Relaxed structures from a DFT study of the gas-phase reaction Si(CH3)3(NHSi(CH3)3) + cyclo[NHSiH2NHSiH2] → Si(CH3)3(NHSiH2NHSiH2NHSi(CH3)3); second reactant: a molecular model of a silazane ring of two Si, surface modeled: silicon nitride

They can include metastable forms and fragments. Learned potentials proposed many of the starting structures.

A free molecule (6 C, 25 H, 3 N and 4 Si atoms, singlet), relaxed in ωB97X-D3(BJ):
38
pbc="F F F"
C -1.405 3.156 -2.626
H -1.848 2.892 -3.6
H -0.555 3.832 -2.817
H -2.162 3.714 -2.052
Si -0.861 1.626 -1.694
C -0.15 2.109 -0.037
H -0.875 2.676 0.567
H 0.741 2.742 -0.175
H 0.143 1.212 0.528
C 0.423 0.739 -2.729
H -0.02 0.339 -3.656
H 1.231 1.43 -3.019
H 0.883 -0.098 -2.182
N -2.219 0.58 -1.395
H -2.679 0.198 -2.21
Si -3.12 0.46 0.067
H -4.394 -0.209 -0.311
H -3.43 1.787 0.67
N -2.253 -0.419 1.265
H -2.153 -0.005 2.179
Si -1.378 -1.864 0.915
H -1.282 -2.64 2.179
H -2.171 -2.588 -0.113
N 0.218 -1.678 0.309
H 0.295 -1.59 -0.693
Si 1.678 -1.493 1.231
C 2.893 -0.497 0.215
H 3.849 -0.386 0.751
H 2.507 0.509 -0.005
H 3.109 -0.996 -0.745
C 1.261 -0.605 2.826
H 0.539 -1.183 3.426
H 0.83 0.39 2.634
H 2.166 -0.471 3.44
C 2.431 -3.153 1.649
H 3.346 -3.04 2.253
H 2.692 -3.709 0.734
H 1.719 -3.768 2.223
